Relaxed crystal structures

Ta2NbTe6 (C2/m), relaxed in r2SCAN+rVV10:
{"group": "C2/m", "cell": {"a": 14.806, "b": 3.68, "c": 9.479, "beta": 111.16}, "sites": [["Ta", "4i", 0.3607, 0, 0.7092], ["Nb", "2a", 0, 0, 0], ["Te", "4i", 0.0059, 0, 0.3066], ["Te", "4i", 0.2953, 0, 0.3802], ["Te", "4i", 0.3515, 0, 0.9849]]}

SbTe2 (P-3m1), relaxed in r2SCAN+rVV10:
{"group": "P-3m1", "cell": {"a": 4.123, "c": 6.481}, "sites": [["Sb", "1a", 0, 0, 0], ["Te", "2d", "1/3", "2/3", 0.2857]]}

TiTe5 (Cmcm), relaxed in r2SCAN+rVV10:
{"group": "Cmcm", "cell": {"a": 3.903, "b": 14.422, "c": 13.619}, "sites": [["Ti", "4c", 0, 0.1863, 0.25], ["Te", "4c", 0, 0.8339, 0.25], ["Te", "8f", 0, 0.2901, 0.0683], ["Te", "8f", 0, 0.4247, 0.6504]]}

TaNbTe4 (P1), relaxed in r2SCAN+rVV10:
{"group": "P1", "cell": {"a": 7.328, "b": 7.638, "c": 9.877, "alpha": 110.62, "beta": 100.69, "gamma": 103.89}, "sites": [["Ta", "1a", 0, 0, 0], ["Ta", "1a", 0.1743, 0.9867, 0.7089], ["Ta", "1a", 0.6735, 0.9867, 0.7088], ["Nb", "1a", 0.3486, 0.9736, 0.4204], ["Nb", "1a", 0.4995, 0.9997, 0.9983], ["Nb", "1a", 0.8484, 0.9736, 0.4205], ["Te", "1a", 0.0229, 0.6892, 0.4034], ["Te", "1a", 0.1314, 0.1971, 0.3284], ["Te", "1a", 0.2164, 0.7772, 0.0901], ["Te", "1a", 0.3241, 0.2835, 0.016], ["Te", "1a", 0.3564, 0.7043, 0.7211], ["Te", "1a", 0.4917, 0.2694, 0.6976], ["Te", "1a", 0.5232, 0.689, 0.4033], ["Te", "1a", 0.6314, 0.1967, 0.3285], ["Te", "1a", 0.7172, 0.7774, 0.0902], ["Te", "1a", 0.8257, 0.2835, 0.0159], ["Te", "1a", 0.8571, 0.7054, 0.7233], ["Te", "1a", 0.9917, 0.2692, 0.6973]]}

TaTe2 (C2/m), relaxed in r2SCAN+rVV10:
{"group": "C2/m", "cell": {"a": 14.876, "b": 3.662, "c": 9.475, "beta": 111.43}, "sites": [["Ta", "2a", 0, 0, 0], ["Ta", "4i", 0.3611, 0, 0.71], ["Te", "4i", 0.0058, 0, 0.3064], ["Te", "4i", 0.295, 0, 0.3804], ["Te", "4i", 0.3525, 0, 0.986]]}
